Relaxed structures: P-6m2 TaN(10-10) on P21/m Ir4Si5(001)

10 cells of TaN(10-10) on 4 of Ir4Si5(001), with [1-210] along [100]; the film is strained by +0.5% and +0.3% in the plane and −0.1% along its normal. The learned potential PET-MAD placed the film on the substrate, for up to three pairs of terminations. DFT then relaxed up to 6 Å on each side of the interface, with the rest of the substrate held and the rest of the film rigid, and the same atoms of each slab alone.

The interface (32 Ir, 50 N, 40 Si and 50 Ta atoms), relaxed in r2SCAN+rVV10:
172
Lattice="0 5.8932 0 -14.4459 0 0 0 0 38.4" pbc="T T F"
Si -11.737 0.498 7.42
Si -8.126 0.498 7.42
Si -4.514 0.498 7.42
Si -0.903 0.498 7.42
Ir -13.544 4.96 7.776
Ir -9.932 4.96 7.776
Ir -6.321 4.96 7.776
Ir -2.71 4.96 7.776
Ir -11.739 2.453 8.842
Ir -8.128 2.453 8.842
Ir -4.516 2.453 8.842
Ir -0.905 2.453 8.842
Si -13.544 0.923 9.191
Si -9.933 0.923 9.191
Si -6.322 0.923 9.191
Si -2.71 0.923 9.191
Si -13.542 4.141 9.941
Si -9.931 4.141 9.941
Si -6.319 4.141 9.941
Si -2.708 4.141 9.941
Si -11.736 1.442 10.956
Si -8.125 1.442 10.956
Si -4.513 1.442 10.956
Si -0.902 1.442 10.956
Ir -13.543 0.126 11.525
Ir -9.932 0.126 11.525
Ir -6.32 0.126 11.525
Ir -2.709 0.126 11.525
Ir -11.739 3.705 11.568
Ir -8.128 3.705 11.568
Ir -4.516 3.705 11.568
Ir -0.905 3.705 11.568
Si -13.543 2.413 12.638
Si -9.931 2.413 12.638
Si -6.32 2.413 12.638
Si -2.709 2.413 12.638
Si -11.72 5.279 13.436
Si -8.145 5.279 13.436
Si -4.537 5.308 13.416
Si -0.882 5.308 13.416
Ir -13.517 0.689 14.31
Ir -9.933 0.681 14.332
Ir -6.347 0.689 14.31
Ir -2.709 0.7 14.288
Ir -4.532 3.055 14.292
Ir -0.887 3.055 14.291
Ir -11.697 3.035 14.361
Ir -8.169 3.035 14.36
Si -13.514 4.323 15.238
Si -6.351 4.322 15.237
Si -2.709 4.34 15.179
Si -9.933 4.357 15.281
Si -4.536 1.388 15.978
Si -0.884 1.389 15.977
Si -11.723 1.36 16.121
Si -8.143 1.361 16.121
Ir -13.623 0.106 17.047
Ir -6.245 0.106 17.047
Ir -2.71 0.11 16.998
Ir -4.682 3.535 17.044
Ir -0.739 3.536 17.044
Ir -9.933 0.11 17.118
Ir -11.599 3.578 17.139
Ir -8.27 3.579 17.138
Si -2.71 2.411 17.619
Si -13.349 2.301 18.099
Si -6.519 2.301 18.098
Si -9.934 2.26 18.165
Si -4.408 5.323 18.43
Si -1.014 5.323 18.431
Si -11.98 5.363 18.536
Si -7.888 5.362 18.535
N -12.921 2.172 19.981
N -9.935 2.17 20.005
N -6.95 2.172 19.982
N -12.775 5.104 20.161
N -7.095 5.104 20.161
N -4.173 5.128 20.161
N -1.252 5.127 20.161
N -4.13 2.143 20.264
N -1.295 2.143 20.264
N -9.935 5.07 20.299
Ta -14.28 0.72 20.848
Ta -11.362 0.683 20.83
Ta -8.509 0.683 20.83
Ta -5.59 0.72 20.849
Ta -14.284 3.614 20.831
Ta -11.363 3.634 20.813
Ta -8.508 3.634 20.814
Ta -5.587 3.614 20.831
Ta -2.712 0.73 20.877
Ta -2.712 3.586 20.865
N -12.824 0.693 22.523
N -7.047 0.693 22.523
N -12.829 3.621 22.514
N -9.935 3.608 22.542
N -7.042 3.621 22.514
N -4.159 3.64 22.549
N -1.266 3.64 22.549
N -9.935 0.696 22.554
N -4.162 0.678 22.561
N -1.263 0.678 22.561
Ta -14.268 2.158 23.387
Ta -11.382 2.156 23.376
Ta -8.489 2.156 23.376
Ta -5.602 2.158 23.387
Ta -2.712 2.158 23.402
Ta -14.264 5.102 23.38
Ta -11.378 5.101 23.38
Ta -8.492 5.101 23.38
Ta -5.607 5.102 23.38
Ta -2.712 5.103 23.393
N -12.825 2.157 25.075
N -9.936 2.157 25.075
N -7.046 2.157 25.075
N -4.157 2.157 25.075
N -1.268 2.157 25.075
N -12.825 5.103 25.075
N -9.936 5.103 25.075
N -7.046 5.103 25.075
N -4.157 5.103 25.075
N -1.268 5.103 25.075
Ta -14.269 0.683 25.921
Ta -11.38 0.683 25.921
Ta -8.491 0.683 25.921
Ta -5.602 0.683 25.921
Ta -2.713 0.683 25.921
Ta -14.269 3.63 25.921
Ta -11.38 3.63 25.921
Ta -8.491 3.63 25.921
Ta -5.602 3.63 25.921
Ta -2.713 3.63 25.921
N -12.827 0.682 27.601
N -9.938 0.682 27.601
N -7.049 0.682 27.601
N -4.16 0.682 27.601
N -1.271 0.682 27.601
N -12.827 3.628 27.601
N -9.938 3.628 27.601
N -7.049 3.628 27.601
N -4.16 3.628 27.601
N -1.271 3.628 27.601
Ta -14.267 2.157 28.451
Ta -11.378 2.157 28.451
Ta -8.489 2.157 28.451
Ta -5.6 2.157 28.451
Ta -2.711 2.157 28.451
Ta -14.267 5.104 28.451
Ta -11.378 5.104 28.451
Ta -8.489 5.104 28.451
Ta -5.6 5.104 28.451
Ta -2.711 5.104 28.451
N -12.826 2.159 30.134
N -9.937 2.159 30.134
N -7.048 2.159 30.134
N -4.158 2.159 30.134
N -1.269 2.159 30.134
N -12.826 5.105 30.134
N -9.937 5.105 30.134
N -7.048 5.105 30.134
N -4.158 5.105 30.134
N -1.269 5.105 30.134
Ta -14.268 0.685 30.957
Ta -11.379 0.685 30.957
Ta -8.49 0.685 30.957
Ta -5.601 0.685 30.957
Ta -2.712 0.685 30.957
Ta -14.268 3.632 30.957
Ta -11.379 3.632 30.957
Ta -8.49 3.632 30.957
Ta -5.601 3.632 30.957
Ta -2.712 3.632 30.957

The strained slab of P-6m2 TaN(10-10) alone (50 N and 50 Ta atoms), relaxed in r2SCAN+rVV10:
100
Lattice="0 5.8932 0 -14.4459 0 0 0 0 24" pbc="T T F"
N -12.83 2.165 6.626
N -9.941 2.165 6.626
N -7.052 2.165 6.626
N -4.162 2.165 6.626
N -1.273 2.165 6.626
N -12.83 5.112 6.626
N -9.941 5.112 6.626
N -7.052 5.112 6.626
N -4.162 5.112 6.626
N -1.273 5.112 6.626
Ta -14.274 0.692 7.219
Ta -11.385 0.692 7.219
Ta -8.496 0.692 7.219
Ta -5.607 0.692 7.219
Ta -2.718 0.692 7.219
Ta -14.274 3.638 7.219
Ta -11.385 3.638 7.219
Ta -8.496 3.638 7.219
Ta -5.607 3.638 7.219
Ta -2.718 3.638 7.219
N -12.83 0.692 8.979
N -9.941 0.692 8.979
N -7.052 0.692 8.979
N -4.163 0.692 8.979
N -1.273 0.692 8.979
N -12.83 3.639 8.979
N -9.941 3.639 8.979
N -7.052 3.639 8.979
N -4.163 3.639 8.979
N -1.273 3.639 8.979
Ta -14.275 2.166 9.811
Ta -11.386 2.166 9.811
Ta -8.496 2.166 9.811
Ta -5.607 2.166 9.811
Ta -2.718 2.166 9.811
Ta -14.275 5.112 9.811
Ta -11.386 5.112 9.811
Ta -8.496 5.112 9.811
Ta -5.607 5.112 9.811
Ta -2.718 5.112 9.811
N -12.831 2.166 11.509
N -9.941 2.166 11.509
N -7.052 2.166 11.509
N -4.163 2.166 11.509
N -1.274 2.166 11.509
N -12.831 5.113 11.509
N -9.941 5.113 11.509
N -7.052 5.113 11.509
N -4.163 5.113 11.509
N -1.274 5.113 11.509
Ta -14.275 0.693 12.354
Ta -11.386 0.693 12.354
Ta -8.497 0.693 12.354
Ta -5.608 0.693 12.354
Ta -2.718 0.693 12.354
Ta -14.275 3.64 12.354
Ta -11.386 3.64 12.354
Ta -8.497 3.64 12.354
Ta -5.608 3.64 12.354
Ta -2.718 3.64 12.354
N -12.833 0.692 14.034
N -9.944 0.692 14.034
N -7.055 0.692 14.034
N -4.166 0.692 14.034
N -1.276 0.692 14.034
N -12.833 3.638 14.034
N -9.944 3.638 14.034
N -7.055 3.638 14.034
N -4.166 3.638 14.034
N -1.276 3.638 14.034
Ta -14.273 2.167 14.884
Ta -11.384 2.167 14.884
Ta -8.495 2.167 14.884
Ta -5.606 2.167 14.884
Ta -2.716 2.167 14.884
Ta -14.273 5.113 14.884
Ta -11.384 5.113 14.884
Ta -8.495 5.113 14.884
Ta -5.606 5.113 14.884
Ta -2.716 5.113 14.884
N -12.832 2.168 16.567
N -9.942 2.168 16.567
N -7.053 2.168 16.567
N -4.164 2.168 16.567
N -1.275 2.168 16.567
N -12.832 5.115 16.567
N -9.942 5.115 16.567
N -7.053 5.115 16.567
N -4.164 5.115 16.567
N -1.275 5.115 16.567
Ta -14.274 0.695 17.39
Ta -11.385 0.695 17.39
Ta -8.496 0.695 17.39
Ta -5.607 0.695 17.39
Ta -2.718 0.695 17.39
Ta -14.274 3.641 17.39
Ta -11.385 3.641 17.39
Ta -8.496 3.641 17.39
Ta -5.607 3.641 17.39
Ta -2.718 3.641 17.39

The interface (32 Ir, 50 N, 40 Si and 50 Ta atoms), relaxed in r2SCAN+rVV10:
172
Lattice="0 5.8932 0 -14.4459 0 0 0 0 38.4" pbc="T T F"
Si -13.545 4.235 7.347
Si -9.933 4.235 7.347
Si -6.322 4.235 7.347
Si -2.71 4.235 7.347
Si -11.739 1.398 8.23
Si -8.127 1.398 8.23
Si -4.516 1.398 8.23
Si -0.904 1.398 8.23
Ir -11.738 3.676 8.816
Ir -8.126 3.676 8.816
Ir -4.515 3.676 8.816
Ir -0.903 3.676 8.816
Ir -13.546 0.121 8.882
Ir -9.935 0.121 8.882
Ir -6.324 0.121 8.882
Ir -2.712 0.121 8.882
Si -13.543 2.403 9.903
Si -9.931 2.403 9.903
Si -6.32 2.403 9.903
Si -2.708 2.403 9.903
Si -11.738 5.306 10.685
Si -8.126 5.306 10.685
Si -4.514 5.306 10.685
Si -0.903 5.306 10.685
Ir -13.545 0.7 11.621
Ir -9.934 0.7 11.621
Ir -6.322 0.7 11.621
Ir -2.711 0.7 11.621
Ir -11.738 3.052 11.598
Ir -8.126 3.052 11.598
Ir -4.515 3.052 11.598
Ir -0.903 3.052 11.598
Si -13.543 4.336 12.506
Si -9.931 4.336 12.506
Si -6.32 4.336 12.506
Si -2.709 4.336 12.506
Si -11.737 1.319 13.271
Si -8.126 1.319 13.271
Si -4.514 1.319 13.271
Si -0.903 1.319 13.271
Ir -13.556 0.033 14.339
Ir -9.929 0.038 14.367
Ir -6.289 0.02 14.357
Ir -2.729 0.015 14.357
Ir -11.742 3.626 14.362
Ir -8.105 3.601 14.374
Ir -4.508 3.575 14.422
Ir -0.92 3.587 14.369
Si -13.539 2.302 14.928
Si -9.934 2.321 14.932
Si -6.311 2.277 14.99
Si -2.713 2.262 14.992
Si -0.881 5.442 15.981
Si -11.738 5.523 15.953
Si -8.136 5.479 15.969
Si -4.514 5.38 16.11
Si -8.142 2.949 16.721
Si -0.863 2.873 16.692
Si -11.77 2.994 16.702
Si -4.491 2.732 16.811
Ir -13.483 1.341 17.036
Ir -6.407 1.247 17.075
Ir -2.614 1.202 17.078
Ir -9.975 1.52 17.071
Ir -0.956 4.725 18.226
Ir -7.972 4.809 18.225
Ir -11.986 4.854 18.198
Ir -4.449 4.538 18.346
Si -13.516 3.146 18.535
Si -10.012 3.462 18.51
Si -6.464 3.038 18.576
Si -2.479 2.966 18.601
N -13.121 2.645 20.213
N -7.163 2.628 20.23
N -1.618 2.594 20.248
N -10.13 2.707 20.176
N -4.392 5.547 20.299
N -12.982 5.597 20.283
N -7.316 5.581 20.264
N -1.463 5.556 20.256
N -4.38 2.566 20.428
N -10.157 5.644 20.385
Ta -0.07 1.13 20.912
Ta -11.596 1.155 20.925
Ta -8.709 1.156 20.92
Ta -5.806 1.138 20.961
Ta -2.968 1.129 20.966
Ta -5.797 4.121 21
Ta -2.972 4.117 20.999
Ta -0.083 4.129 20.962
Ta -11.604 4.151 20.951
Ta -8.694 4.153 20.961
N -13.054 1.174 22.636
N -1.493 1.151 22.649
N -4.382 1.135 22.694
N -10.161 1.194 22.654
N -7.272 1.166 22.65
N -13.052 4.109 22.657
N -10.16 4.115 22.67
N -7.271 4.109 22.673
N -4.383 4.103 22.703
N -1.494 4.1 22.671
Ta -11.607 2.643 23.497
Ta -8.716 2.641 23.5
Ta -5.828 2.627 23.52
Ta -2.938 2.623 23.522
Ta -0.05 2.631 23.495
Ta -11.606 5.593 23.501
Ta -8.719 5.592 23.505
Ta -5.832 5.579 23.521
Ta -2.936 5.574 23.524
Ta -0.046 5.583 23.498
N -13.051 2.635 25.203
N -10.162 2.635 25.203
N -7.272 2.635 25.203
N -4.383 2.635 25.203
N -1.494 2.635 25.203
N -13.051 5.582 25.203
N -10.162 5.582 25.203
N -7.272 5.582 25.203
N -4.383 5.582 25.203
N -1.494 5.582 25.203
Ta -11.606 1.162 26.049
Ta -8.717 1.162 26.049
Ta -5.828 1.162 26.049
Ta -2.939 1.162 26.049
Ta -0.05 1.162 26.049
Ta -11.606 4.109 26.049
Ta -8.717 4.109 26.049
Ta -5.828 4.109 26.049
Ta -2.939 4.109 26.049
Ta -0.05 4.109 26.049
N -13.053 1.161 27.728
N -10.164 1.161 27.728
N -7.275 1.161 27.728
N -4.386 1.161 27.728
N -1.497 1.161 27.728
N -13.053 4.107 27.728
N -10.164 4.107 27.728
N -7.275 4.107 27.728
N -4.386 4.107 27.728
N -1.497 4.107 27.728
Ta -11.604 2.636 28.578
Ta -8.715 2.636 28.578
Ta -5.826 2.636 28.578
Ta -2.937 2.636 28.578
Ta -0.047 2.636 28.578
Ta -11.604 5.582 28.578
Ta -8.715 5.582 28.578
Ta -5.826 5.582 28.578
Ta -2.937 5.582 28.578
Ta -0.047 5.582 28.578
N -13.052 2.637 30.261
N -10.163 2.637 30.261
N -7.274 2.637 30.261
N -4.384 2.637 30.261
N -1.495 2.637 30.261
N -13.052 5.584 30.261
N -10.163 5.584 30.261
N -7.274 5.584 30.261
N -4.384 5.584 30.261
N -1.495 5.584 30.261
Ta -11.605 1.164 31.085
Ta -8.716 1.164 31.085
Ta -5.827 1.164 31.085
Ta -2.938 1.164 31.085
Ta -0.049 1.164 31.085
Ta -11.605 4.11 31.085
Ta -8.716 4.11 31.085
Ta -5.827 4.11 31.085
Ta -2.938 4.11 31.085
Ta -0.049 4.11 31.085

The interface (32 Ir, 50 N, 40 Si and 50 Ta atoms), relaxed in r2SCAN+rVV10:
172
Lattice="0 5.8932 0 -14.4459 0 0 0 0 38.4" pbc="T T F"
Ir -11.735 2.473 7.622
Ir -8.124 2.473 7.622
Ir -4.512 2.473 7.622
Ir -0.901 2.473 7.622
Si -13.54 0.921 7.708
Si -9.928 0.921 7.708
Si -6.317 0.921 7.708
Si -2.705 0.921 7.708
Si -13.536 4.216 8.424
Si -9.924 4.216 8.424
Si -6.313 4.216 8.424
Si -2.701 4.216 8.424
Si -11.732 1.401 9.584
Si -8.121 1.401 9.584
Si -4.509 1.401 9.584
Si -0.898 1.401 9.584
Ir -13.54 0.095 10.145
Ir -9.928 0.095 10.145
Ir -6.316 0.095 10.145
Ir -2.705 0.095 10.145
Ir -11.735 3.705 10.19
Ir -8.124 3.705 10.19
Ir -4.512 3.705 10.19
Ir -0.901 3.705 10.19
Si -13.54 2.422 11.213
Si -9.928 2.422 11.213
Si -6.316 2.422 11.213
Si -2.705 2.422 11.213
Si -11.736 5.288 12.004
Si -8.125 5.288 12.004
Si -4.513 5.288 12.004
Si -0.902 5.288 12.004
Ir -13.543 0.685 12.906
Ir -9.931 0.685 12.906
Ir -6.32 0.685 12.906
Ir -2.709 0.685 12.906
Ir -11.737 3.047 12.925
Ir -8.126 3.047 12.925
Ir -4.514 3.047 12.925
Ir -0.903 3.047 12.925
Si -13.538 4.317 13.784
Si -9.931 4.308 13.796
Si -6.325 4.317 13.784
Si -2.708 4.324 13.807
Si -11.719 1.307 14.574
Si -8.145 1.306 14.575
Si -4.52 1.342 14.597
Si -0.897 1.341 14.597
Ir -13.526 0.002 15.552
Ir -6.338 0.002 15.552
Ir -2.709 0.041 15.576
Ir -9.934 5.853 15.599
Ir -11.695 3.548 15.859
Ir -8.17 3.549 15.859
Ir -4.54 3.606 15.857
Ir -0.879 3.606 15.856
Si -13.517 2.239 16.271
Si -6.348 2.239 16.271
Si -9.932 2.161 16.355
Si -2.709 2.311 16.357
Si -11.77 5.453 17.244
Si -8.095 5.454 17.242
Si -4.478 5.524 17.231
Si -0.941 5.524 17.23
Si -11.672 2.588 18.134
Si -8.194 2.588 18.134
Ir -13.544 0.843 18.173
Ir -6.321 0.843 18.173
Ir -2.709 0.921 18.213
Si -4.765 2.749 18.162
Si -0.654 2.748 18.161
Ir -9.931 0.756 18.331
N -11.432 3.392 19.747
N -8.435 3.393 19.747
N -14.412 3.449 19.796
N -5.456 3.45 19.797
N -14.255 0.496 20.095
N -11.293 0.48 20.106
N -8.575 0.481 20.104
N -5.612 0.496 20.096
N -2.711 3.497 20.138
N -2.711 0.486 20.197
Ta -12.846 4.916 20.581
Ta -9.934 4.894 20.641
Ta -7.022 4.916 20.582
Ta -12.853 1.95 20.666
Ta -9.934 1.96 20.718
Ta -7.015 1.95 20.666
Ta -4.114 1.964 20.724
Ta -1.308 1.964 20.724
Ta -4.121 4.897 20.713
Ta -1.301 4.897 20.712
N -11.379 4.888 22.344
N -8.488 4.888 22.344
N -14.264 1.98 22.384
N -11.382 1.977 22.379
N -8.485 1.977 22.379
N -5.604 1.98 22.384
N -2.711 1.976 22.436
N -14.259 4.901 22.357
N -5.609 4.901 22.357
N -2.711 4.916 22.437
Ta -12.819 0.487 23.208
Ta -9.934 0.483 23.223
Ta -7.049 0.487 23.208
Ta -4.161 0.497 23.245
Ta -1.261 0.497 23.244
Ta -12.823 3.444 23.206
Ta -9.934 3.443 23.224
Ta -7.045 3.444 23.206
Ta -4.158 3.446 23.248
Ta -1.264 3.446 23.247
N -14.268 0.493 24.917
N -11.379 0.493 24.917
N -8.489 0.493 24.917
N -5.6 0.493 24.917
N -2.711 0.493 24.917
N -14.268 3.439 24.917
N -11.379 3.439 24.917
N -8.489 3.439 24.917
N -5.6 3.439 24.917
N -2.711 3.439 24.917
Ta -12.823 1.966 25.763
Ta -9.934 1.966 25.763
Ta -7.045 1.966 25.763
Ta -4.156 1.966 25.763
Ta -1.266 1.966 25.763
Ta -12.823 4.913 25.763
Ta -9.934 4.913 25.763
Ta -7.045 4.913 25.763
Ta -4.156 4.913 25.763
Ta -1.266 4.913 25.763
N -14.271 1.965 27.443
N -11.381 1.965 27.443
N -8.492 1.965 27.443
N -5.603 1.965 27.443
N -2.714 1.965 27.443
N -14.271 4.912 27.443
N -11.381 4.912 27.443
N -8.492 4.912 27.443
N -5.603 4.912 27.443
N -2.714 4.912 27.443
Ta -12.821 0.493 28.293
Ta -9.932 0.493 28.293
Ta -7.043 0.493 28.293
Ta -4.154 0.493 28.293
Ta -1.264 0.493 28.293
Ta -12.821 3.44 28.293
Ta -9.932 3.44 28.293
Ta -7.043 3.44 28.293
Ta -4.154 3.44 28.293
Ta -1.264 3.44 28.293
N -14.269 0.495 29.976
N -11.38 0.495 29.976
N -8.491 0.495 29.976
N -5.601 0.495 29.976
N -2.712 0.495 29.976
N -14.269 3.442 29.976
N -11.38 3.442 29.976
N -8.491 3.442 29.976
N -5.601 3.442 29.976
N -2.712 3.442 29.976
Ta -12.822 1.968 30.799
Ta -9.933 1.968 30.799
Ta -7.044 1.968 30.799
Ta -4.155 1.968 30.799
Ta -1.266 1.968 30.799
Ta -12.822 4.915 30.799
Ta -9.933 4.915 30.799
Ta -7.044 4.915 30.799
Ta -4.155 4.915 30.799
Ta -1.266 4.915 30.799
